Relaxed structures: F-43m AlSb(111)B on Pnma SrCaSi(100)

8 cells of AlSb(111)B on 3 of SrCaSi(100), with [10-1] along [001]; the film is strained by +4.4% and −2.4% in the plane and −0.5% along its normal. The learned potential PET-MAD placed the film on the substrate, for up to three pairs of terminations. DFT then relaxed up to 6 Å on each side of the interface, with the rest of the substrate held and the rest of the film rigid, and the same atoms of each slab alone.

The interface (56 Al, 36 Ca, 56 Sb, 36 Si and 36 Sr atoms), relaxed in r2SCAN+rVV10:
220
Lattice="0 9.1053 0 -14.7329 0 0 0 0 60.48" pbc="T T F"
Sr -13.505 7.402 6.642
Sr -8.594 7.402 6.642
Sr -3.683 7.402 6.642
Ca -13.511 3.647 7.275
Ca -8.6 3.647 7.275
Ca -3.689 3.647 7.275
Si -11.049 5.574 7.886
Si -6.138 5.574 7.886
Si -1.227 5.574 7.886
Si -13.507 0.948 8.463
Si -8.596 0.948 8.463
Si -3.685 0.948 8.463
Ca -11.049 8.548 9.038
Ca -6.138 8.548 9.038
Ca -1.227 8.548 9.038
Sr -11.048 2.92 9.996
Sr -6.137 2.92 9.996
Sr -1.226 2.92 9.996
Sr -13.504 6.197 10.37
Sr -8.593 6.197 10.37
Sr -3.682 6.197 10.37
Ca -13.506 0.663 11.45
Ca -8.595 0.663 11.45
Ca -3.684 0.663 11.45
Si -11.05 8.139 12.084
Si -6.139 8.139 12.084
Si -1.228 8.139 12.084
Si -13.505 3.587 12.357
Si -8.594 3.587 12.357
Si -3.683 3.587 12.357
Ca -11.05 5.227 13.045
Ca -6.139 5.227 13.045
Ca -1.228 5.227 13.045
Sr -11.05 1.633 14.064
Sr -6.139 1.633 14.064
Sr -1.228 1.633 14.064
Sr -13.505 7.472 14.41
Sr -8.594 7.472 14.41
Sr -3.683 7.472 14.41
Ca -13.505 3.878 15.429
Ca -8.594 3.878 15.429
Ca -3.683 3.878 15.429
Si -11.05 5.519 16.117
Si -6.139 5.519 16.117
Si -1.228 5.519 16.117
Si -13.505 0.966 16.39
Si -8.594 0.966 16.39
Si -3.683 0.966 16.39
Ca -11.05 8.431 17.078
Ca -6.139 8.431 17.078
Ca -1.228 8.431 17.078
Sr -11.05 2.92 18.097
Sr -6.139 2.92 18.097
Sr -1.228 2.92 18.097
Sr -13.505 6.186 18.443
Sr -8.594 6.186 18.443
Sr -3.683 6.186 18.443
Ca -13.505 0.674 19.462
Ca -8.594 0.674 19.462
Ca -3.683 0.674 19.462
Si -11.05 8.139 20.15
Si -6.139 8.139 20.15
Si -1.228 8.139 20.15
Si -13.505 3.587 20.423
Si -8.594 3.587 20.423
Si -3.683 3.587 20.423
Ca -11.05 5.227 21.111
Ca -6.139 5.227 21.111
Ca -1.228 5.227 21.111
Sr -11.05 1.633 22.13
Sr -6.139 1.633 22.13
Sr -1.228 1.633 22.13
Sr -13.505 7.472 22.476
Sr -8.594 7.472 22.476
Sr -3.683 7.472 22.476
Ca -13.505 3.878 23.495
Ca -8.594 3.878 23.495
Ca -3.683 3.878 23.495
Si -11.05 5.519 24.183
Si -6.139 5.519 24.183
Si -1.228 5.519 24.183
Si -13.505 0.966 24.456
Si -8.594 0.966 24.456
Si -3.683 0.966 24.456
Ca -6.132 8.424 25.061
Ca -11.061 8.459 25.118
Ca -1.194 8.417 25.168
Sr -1.173 2.968 26.159
Sr -6.236 3.062 26.168
Sr -11.042 2.812 26.364
Sr -3.704 6.179 26.435
Sr -8.721 6.099 26.557
Sr -13.223 6.128 26.704
Ca -3.754 0.881 27.251
Ca -8.475 0.548 27.487
Ca -13.548 0.43 28.1
Si -10.937 8.101 28.069
Si -5.904 8.173 28.187
Si -3.735 3.695 28.287
Si -1.59 8.209 28.268
Si -13.755 3.457 28.513
Si -8.527 3.5 28.488
Ca -1.349 5.437 29.443
Al -3.781 7.844 29.418
Ca -6.189 5.427 29.491
Sr -5.999 1.84 30.011
Ca -10.258 5.742 30.024
Sr -1.894 1.813 30.119
Sr -10.335 1.291 30.349
Al -13.472 3.554 30.835
Sb -3.925 7.861 32.272
Sb -7.629 5.627 32.395
Sb -3.947 3.265 32.474
Sb -0.248 5.451 32.511
Sb -11.292 7.835 32.496
Sb -7.717 0.958 32.591
Sb -0.064 1.109 32.602
Sb -11.363 3.413 32.678
Al -1.411 7.898 33.28
Al -5.149 1.026 33.443
Al -8.669 3.349 33.416
Al -5.114 5.569 33.361
Al -8.826 7.791 33.528
Al -12.369 0.985 33.581
Al -1.474 3.252 33.556
Al -12.531 5.701 33.572
Sb -1.371 7.853 36.017
Sb -5.061 1.008 36.114
Sb -8.76 3.315 36.1
Sb -5.055 5.591 36.065
Sb -12.416 1.026 36.204
Sb -1.389 3.302 36.19
Sb -12.439 5.589 36.198
Sb -8.749 7.847 36.174
Al -9.914 1.027 36.995
Al -2.547 1.027 36.995
Al -13.597 3.304 36.995
Al -6.231 3.304 36.995
Al -9.914 5.58 36.995
Al -2.547 5.58 36.995
Al -13.597 7.856 36.995
Al -6.231 7.856 36.995
Sb -9.964 1.028 39.667
Sb -2.598 1.028 39.667
Sb -13.647 3.304 39.667
Sb -6.281 3.304 39.667
Sb -9.964 5.58 39.667
Sb -2.598 5.58 39.667
Sb -13.647 7.856 39.667
Sb -6.281 7.856 39.667
Al -7.458 1.027 40.536
Al -0.092 1.027 40.536
Al -11.141 3.304 40.536
Al -3.775 3.304 40.536
Al -7.458 5.58 40.536
Al -0.092 5.58 40.536
Al -11.141 7.856 40.536
Al -3.775 7.856 40.536
Sb -7.509 1.028 43.207
Sb -0.142 1.028 43.207
Sb -11.192 3.304 43.207
Sb -3.825 3.304 43.207
Sb -7.509 5.58 43.207
Sb -0.142 5.58 43.207
Sb -11.192 7.856 43.207
Sb -3.825 7.856 43.207
Al -12.369 1.027 44.077
Al -5.003 1.027 44.077
Al -8.686 3.304 44.077
Al -1.319 3.304 44.077
Al -12.369 5.58 44.077
Al -5.003 5.58 44.077
Al -8.686 7.856 44.077
Al -1.319 7.856 44.077
Sb -12.42 1.028 46.748
Sb -5.053 1.028 46.748
Sb -8.736 3.304 46.748
Sb -1.37 3.304 46.748
Sb -12.42 5.58 46.748
Sb -5.053 5.58 46.748
Sb -8.736 7.856 46.748
Sb -1.37 7.856 46.748
Al -9.914 1.027 47.618
Al -2.547 1.027 47.618
Al -13.597 3.304 47.618
Al -6.231 3.304 47.618
Al -9.914 5.58 47.618
Al -2.547 5.58 47.618
Al -13.597 7.856 47.618
Al -6.231 7.856 47.618
Sb -9.872 1.032 50.277
Sb -2.476 1.034 50.295
Sb -13.526 3.297 50.273
Sb -6.16 3.323 50.272
Sb -9.842 5.587 50.295
Sb -2.506 5.585 50.277
Sb -6.159 7.85 50.273
Sb -13.527 7.875 50.272
Al -7.336 1.034 51.062
Al -14.702 5.586 51.062
Al -14.694 1.033 51.216
Al -11.016 3.315 51.21
Al -3.651 3.304 51.211
Al -7.327 5.586 51.216
Al -11.018 7.856 51.211
Al -3.65 7.868 51.21
Sb -7.276 1.031 53.77
Al -4.587 1.027 53.843
Sb -14.642 5.584 53.77
Al -11.953 5.579 53.843
Sb -14.308 1.025 53.884
Sb -11.124 3.103 53.904
Al -1.171 3.14 53.854
Al -8.544 3.468 53.854
Sb -3.753 3.503 53.907
Sb -6.942 5.578 53.884
Al -8.537 7.693 53.854
Sb -3.757 7.656 53.904
Al -1.178 8.021 53.854
Sb -11.12 8.056 53.907

The strained slab of F-43m AlSb(111)B alone (56 Al and 56 Sb atoms), relaxed in r2SCAN+rVV10:
112
Lattice="0 9.1053 0 -14.7329 0 0 0 0 35.84" pbc="T T F"
Al -13.776 3.344 6.642
Al -6.41 7.896 6.643
Sb -3.946 3.335 7.47
Sb -11.313 7.888 7.469
Sb -7.562 0.932 7.803
Sb -0.191 1.192 7.792
Sb -11.389 3.337 7.841
Sb -0.195 5.485 7.802
Sb -7.558 5.745 7.793
Sb -4.022 7.889 7.841
Al -8.766 3.341 8.349
Al -1.399 7.894 8.349
Al -12.392 0.917 8.718
Al -5.027 1.203 8.721
Al -1.62 3.335 8.738
Al -5.026 5.47 8.718
Al -12.393 5.756 8.721
Al -8.988 7.887 8.738
Sb -8.711 3.336 11.125
Sb -1.344 7.889 11.125
Sb -12.405 1.054 11.359
Sb -5.039 1.065 11.361
Sb -1.367 3.335 11.367
Sb -12.406 5.617 11.361
Sb -5.039 5.607 11.359
Sb -8.734 7.888 11.367
Al -9.888 1.059 12.163
Al -2.522 1.059 12.163
Al -13.572 3.335 12.163
Al -6.205 3.335 12.163
Al -9.888 5.612 12.163
Al -2.522 5.612 12.163
Al -13.572 7.888 12.163
Al -6.205 7.888 12.163
Sb -9.939 1.059 14.834
Sb -2.572 1.059 14.834
Sb -13.622 3.336 14.834
Sb -6.255 3.336 14.834
Sb -9.939 5.612 14.834
Sb -2.572 5.612 14.834
Sb -13.622 7.888 14.834
Sb -6.255 7.888 14.834
Al -7.433 1.059 15.704
Al -0.066 1.059 15.704
Al -11.116 3.335 15.704
Al -3.75 3.335 15.704
Al -7.433 5.612 15.704
Al -0.066 5.612 15.704
Al -11.116 7.888 15.704
Al -3.75 7.888 15.704
Sb -7.483 1.059 18.375
Sb -0.117 1.059 18.375
Sb -11.166 3.336 18.375
Sb -3.8 3.336 18.375
Sb -7.483 5.612 18.375
Sb -0.117 5.612 18.375
Sb -11.166 7.888 18.375
Sb -3.8 7.888 18.375
Al -12.344 1.059 19.244
Al -4.977 1.059 19.244
Al -8.661 3.335 19.244
Al -1.294 3.335 19.244
Al -12.344 5.612 19.244
Al -4.977 5.612 19.244
Al -8.661 7.888 19.244
Al -1.294 7.888 19.244
Sb -12.394 1.059 21.916
Sb -5.028 1.059 21.916
Sb -8.711 3.336 21.916
Sb -1.344 3.336 21.916
Sb -12.394 5.612 21.916
Sb -5.028 5.612 21.916
Sb -8.711 7.888 21.916
Sb -1.344 7.888 21.916
Al -9.888 1.059 22.785
Al -2.522 1.059 22.785
Al -13.572 3.335 22.785
Al -6.205 3.335 22.785
Al -9.888 5.612 22.785
Al -2.522 5.612 22.785
Al -13.572 7.888 22.785
Al -6.205 7.888 22.785
Sb -9.847 1.064 25.445
Sb -13.5 3.329 25.44
Sb -6.135 3.354 25.439
Sb -2.48 5.617 25.445
Sb -13.501 7.907 25.439
Sb -6.134 7.882 25.44
Sb -2.45 1.066 25.462
Sb -9.817 5.619 25.462
Al -7.31 1.065 26.23
Al -14.677 5.618 26.23
Al -14.668 1.065 26.384
Al -10.99 3.347 26.378
Al -3.626 3.335 26.379
Al -7.302 5.618 26.384
Al -10.992 7.888 26.379
Al -3.624 7.9 26.378
Sb -7.251 1.063 28.938
Sb -14.617 5.615 28.938
Al -4.562 1.059 29.011
Al -1.146 3.172 29.021
Al -8.519 3.5 29.021
Al -11.928 5.611 29.011
Al -8.512 7.725 29.021
Al -1.152 8.053 29.021
Sb -14.283 1.057 29.051
Sb -11.098 3.135 29.072
Sb -3.728 3.535 29.075
Sb -6.917 5.609 29.051
Sb -3.732 7.687 29.072
Sb -11.095 8.087 29.075

The interface (56 Al, 36 Ca, 56 Sb, 36 Si and 36 Sr atoms), relaxed in r2SCAN+rVV10:
220
Lattice="0 9.1053 0 -14.7329 0 0 0 0 64.8" pbc="T T F"
Sr -13.505 7.402 6.859
Sr -8.594 7.402 6.859
Sr -3.683 7.402 6.859
Ca -13.511 3.647 7.491
Ca -8.6 3.647 7.491
Ca -3.689 3.647 7.491
Si -11.049 5.574 8.102
Si -6.138 5.574 8.102
Si -1.227 5.574 8.102
Si -13.507 0.948 8.679
Si -8.596 0.948 8.679
Si -3.685 0.948 8.679
Ca -11.049 8.548 9.255
Ca -6.138 8.548 9.255
Ca -1.227 8.548 9.255
Sr -11.048 2.92 10.212
Sr -6.137 2.92 10.212
Sr -1.226 2.92 10.212
Sr -13.504 6.197 10.586
Sr -8.593 6.197 10.586
Sr -3.682 6.197 10.586
Ca -13.506 0.663 11.666
Ca -8.595 0.663 11.666
Ca -3.684 0.663 11.666
Si -11.05 8.139 12.3
Si -6.139 8.139 12.3
Si -1.228 8.139 12.3
Si -13.505 3.587 12.573
Si -8.594 3.587 12.573
Si -3.683 3.587 12.573
Ca -11.05 5.227 13.261
Ca -6.139 5.227 13.261
Ca -1.228 5.227 13.261
Sr -11.05 1.633 14.28
Sr -6.139 1.633 14.28
Sr -1.228 1.633 14.28
Sr -13.505 7.472 14.626
Sr -8.594 7.472 14.626
Sr -3.683 7.472 14.626
Ca -13.505 3.878 15.645
Ca -8.594 3.878 15.645
Ca -3.683 3.878 15.645
Si -11.05 5.519 16.334
Si -6.139 5.519 16.334
Si -1.228 5.519 16.334
Si -13.505 0.966 16.606
Si -8.594 0.966 16.606
Si -3.683 0.966 16.606
Ca -11.05 8.431 17.294
Ca -6.139 8.431 17.294
Ca -1.228 8.431 17.294
Sr -11.05 2.92 18.313
Sr -6.139 2.92 18.313
Sr -1.228 2.92 18.313
Sr -13.505 6.186 18.659
Sr -8.594 6.186 18.659
Sr -3.683 6.186 18.659
Ca -13.505 0.674 19.678
Ca -8.594 0.674 19.678
Ca -3.683 0.674 19.678
Si -11.05 8.139 20.367
Si -6.139 8.139 20.367
Si -1.228 8.139 20.367
Si -13.505 3.587 20.639
Si -8.594 3.587 20.639
Si -3.683 3.587 20.639
Ca -11.05 5.227 21.327
Ca -6.139 5.227 21.327
Ca -1.228 5.227 21.327
Sr -11.05 1.633 22.346
Sr -6.139 1.633 22.346
Sr -1.228 1.633 22.346
Sr -13.505 7.472 22.692
Sr -8.594 7.472 22.692
Sr -3.683 7.472 22.692
Ca -13.505 3.878 23.711
Ca -8.594 3.878 23.711
Ca -3.683 3.878 23.711
Si -11.05 5.519 24.4
Si -6.139 5.519 24.4
Si -1.228 5.519 24.4
Si -13.505 0.966 24.672
Si -8.594 0.966 24.672
Si -3.683 0.966 24.672
Ca -11.068 8.386 25.256
Ca -6.152 8.423 25.308
Ca -1.204 8.434 25.374
Sr -1.24 2.898 26.464
Sr -11.055 2.985 26.454
Sr -6.102 2.951 26.452
Sr -3.673 6.19 26.757
Sr -8.572 6.114 26.918
Sr -13.595 6.138 26.994
Ca -8.637 0.618 27.624
Ca -3.708 0.592 27.81
Ca -13.38 0.487 27.986
Si -11.02 7.771 28.094
Si -6.19 8.16 28.262
Si -1.238 8.207 28.354
Si -13.571 3.403 28.553
Si -8.431 3.465 28.724
Si -3.697 3.612 28.688
Ca -6.001 5.578 29.78
Ca -11.015 4.572 29.936
Ca -1.845 5.82 30.057
Sr -6.226 1.708 30.272
Sr -1.313 1.864 30.319
Sr -10.2 8.862 30.738
Sb -0.17 4.261 32.447
Sb -4.144 6.443 32.466
Sb -3.893 1.709 32.633
Sb -11.431 2.113 32.621
Sb -7.498 8.746 32.634
Sb -11.456 6.463 32.654
Al -12.566 4.271 33.733
Al -5.071 8.662 33.735
Al -4.332 4.108 33.869
Al -2.031 5.563 33.88
Al -9.321 1.099 33.98
Al -1.908 2.869 33.971
Al -9.361 7.434 34.008
Al -11.694 8.853 33.973
Sb -1.528 1.967 36.438
Sb -12.595 4.235 36.395
Sb -5.238 4.184 36.383
Sb -1.565 6.474 36.363
Sb -5.204 8.738 36.398
Sb -8.911 1.936 36.463
Sb -8.898 6.521 36.454
Sb -12.62 8.778 36.453
Al -6.38 1.905 37.262
Al -13.75 1.973 37.276
Al -10.086 4.233 37.261
Al -2.737 4.222 37.307
Al -13.788 6.482 37.259
Al -6.37 6.481 37.264
Al -10.1 8.778 37.319
Al -2.704 8.767 37.255
Sb -13.723 1.939 39.954
Sb -6.356 1.939 39.954
Sb -10.04 4.216 39.954
Sb -2.673 4.216 39.954
Sb -13.723 6.492 39.954
Sb -6.356 6.492 39.954
Sb -10.04 8.768 39.954
Sb -2.673 8.768 39.954
Al -11.217 1.939 40.824
Al -3.85 1.939 40.824
Al -7.534 4.215 40.824
Al -0.167 4.215 40.824
Al -11.217 6.492 40.824
Al -3.85 6.492 40.824
Al -7.534 8.768 40.824
Al -0.167 8.768 40.824
Sb -11.267 1.939 43.495
Sb -3.901 1.939 43.495
Sb -7.584 4.216 43.495
Sb -0.218 4.216 43.495
Sb -11.267 6.492 43.495
Sb -3.901 6.492 43.495
Sb -7.584 8.768 43.495
Sb -0.218 8.768 43.495
Al -8.761 1.939 44.364
Al -1.395 1.939 44.364
Al -12.445 4.215 44.364
Al -5.078 4.215 44.364
Al -8.761 6.492 44.364
Al -1.395 6.492 44.364
Al -12.445 8.768 44.364
Al -5.078 8.768 44.364
Sb -8.812 1.939 47.035
Sb -1.445 1.939 47.035
Sb -12.495 4.216 47.035
Sb -5.129 4.216 47.035
Sb -8.812 6.492 47.035
Sb -1.445 6.492 47.035
Sb -12.495 8.768 47.035
Sb -5.129 8.768 47.035
Al -13.672 1.939 47.905
Al -6.306 1.939 47.905
Al -9.989 4.215 47.905
Al -2.623 4.215 47.905
Al -13.672 6.492 47.905
Al -6.306 6.492 47.905
Al -9.989 8.768 47.905
Al -2.623 8.768 47.905
Sb -13.723 1.939 50.576
Sb -6.356 1.939 50.576
Sb -10.04 4.216 50.576
Sb -2.673 4.216 50.576
Sb -13.723 6.492 50.576
Sb -6.356 6.492 50.576
Sb -10.04 8.768 50.576
Sb -2.673 8.768 50.576
Al -11.197 1.94 51.386
Al -3.84 1.939 51.384
Al -7.527 4.212 51.394
Al -0.16 4.219 51.393
Al -11.207 6.492 51.384
Al -3.831 6.492 51.386
Al -7.526 8.771 51.393
Al -0.16 8.765 51.394
Sb -10.972 1.937 54.103
Sb -3.759 1.939 54.148
Sb -7.533 4.095 54.124
Sb -0.159 4.333 54.121
Sb -11.126 6.492 54.148
Sb -3.605 6.49 54.103
Sb -0.166 8.647 54.124
Sb -7.526 8.886 54.121
Al -1.151 1.94 54.447
Al -8.517 6.493 54.447
Al -12.337 4.141 54.471
Al -4.974 4.286 54.473
Al -4.97 8.693 54.471
Al -12.341 8.838 54.473
Al -8.627 1.935 55.469
Al -1.261 6.487 55.469
Sb -8.612 1.943 57.965
Sb -1.246 6.496 57.965

The strained slab of F-43m AlSb(111)B alone (56 Al and 56 Sb atoms), relaxed in r2SCAN+rVV10:
112
Lattice="0 9.1053 0 -14.7329 0 0 0 0 38.4" pbc="T T F"
Sb -0.248 4.222 6.524
Sb -7.616 8.774 6.525
Sb -4.105 1.892 6.575
Sb -11.473 2.002 6.576
Sb -11.473 6.445 6.574
Sb -4.105 6.555 6.577
Al -12.583 4.224 7.736
Al -5.217 8.777 7.736
Al -9.249 1.294 7.758
Al -1.881 2.6 7.759
Al -4.578 4.223 7.763
Al -1.88 5.846 7.758
Al -9.249 7.152 7.759
Al -11.947 8.775 7.762
Sb -1.501 1.93 10.326
Sb -8.867 1.967 10.324
Sb -8.867 6.483 10.326
Sb -1.501 6.52 10.324
Sb -12.567 4.226 10.388
Sb -5.243 4.225 10.351
Sb -12.61 8.778 10.35
Sb -5.2 8.778 10.388
Al -6.364 1.932 11.209
Al -13.729 1.967 11.209
Al -10.061 4.225 11.2
Al -2.692 4.225 11.192
Al -13.73 6.484 11.209
Al -6.363 6.519 11.209
Al -10.059 8.778 11.192
Al -2.694 8.778 11.2
Sb -13.675 1.952 13.883
Sb -6.308 1.952 13.883
Sb -9.991 4.228 13.883
Sb -2.625 4.228 13.883
Sb -13.675 6.504 13.883
Sb -6.308 6.504 13.883
Sb -9.991 8.781 13.883
Sb -2.625 8.781 13.883
Al -11.169 1.951 14.752
Al -3.802 1.951 14.752
Al -7.486 4.228 14.752
Al -0.119 4.228 14.752
Al -11.169 6.504 14.752
Al -3.802 6.504 14.752
Al -7.486 8.78 14.752
Al -0.119 8.78 14.752
Sb -11.219 1.952 17.423
Sb -3.853 1.952 17.423
Sb -7.536 4.228 17.423
Sb -0.17 4.228 17.423
Sb -11.219 6.504 17.423
Sb -3.853 6.504 17.423
Sb -7.536 8.781 17.423
Sb -0.17 8.781 17.423
Al -8.713 1.951 18.293
Al -1.347 1.951 18.293
Al -12.396 4.228 18.293
Al -5.03 4.228 18.293
Al -8.713 6.504 18.293
Al -1.347 6.504 18.293
Al -12.396 8.78 18.293
Al -5.03 8.78 18.293
Sb -8.764 1.952 20.964
Sb -1.397 1.952 20.964
Sb -12.447 4.228 20.964
Sb -5.08 4.228 20.964
Sb -8.764 6.504 20.964
Sb -1.397 6.504 20.964
Sb -12.447 8.781 20.964
Sb -5.08 8.781 20.964
Al -13.624 1.951 21.834
Al -6.258 1.951 21.834
Al -9.941 4.228 21.834
Al -2.575 4.228 21.834
Al -13.624 6.504 21.834
Al -6.258 6.504 21.834
Al -9.941 8.78 21.834
Al -2.575 8.78 21.834
Sb -13.675 1.952 24.505
Sb -6.308 1.952 24.505
Sb -9.991 4.228 24.505
Sb -2.625 4.228 24.505
Sb -13.675 6.504 24.505
Sb -6.308 6.504 24.505
Sb -9.991 8.781 24.505
Sb -2.625 8.781 24.505
Al -11.149 1.952 25.315
Al -3.792 1.952 25.313
Al -7.479 4.224 25.323
Al -0.111 4.231 25.321
Al -11.159 6.504 25.313
Al -3.783 6.505 25.315
Al -7.478 8.784 25.321
Al -0.112 8.777 25.323
Sb -10.924 1.949 28.032
Sb -3.557 6.502 28.032
Sb -3.711 1.952 28.077
Sb -7.485 4.107 28.053
Sb -0.111 4.346 28.05
Sb -11.078 6.504 28.077
Sb -0.118 8.66 28.053
Sb -7.478 8.898 28.05
Al -1.103 1.952 28.376
Al -12.289 4.153 28.4
Al -4.926 4.298 28.402
Al -8.469 6.505 28.376
Al -4.922 8.706 28.4
Al -12.292 8.851 28.402
Al -8.579 1.947 29.398
Al -1.212 6.5 29.398
Sb -8.564 1.955 31.894
Sb -1.198 6.508 31.894
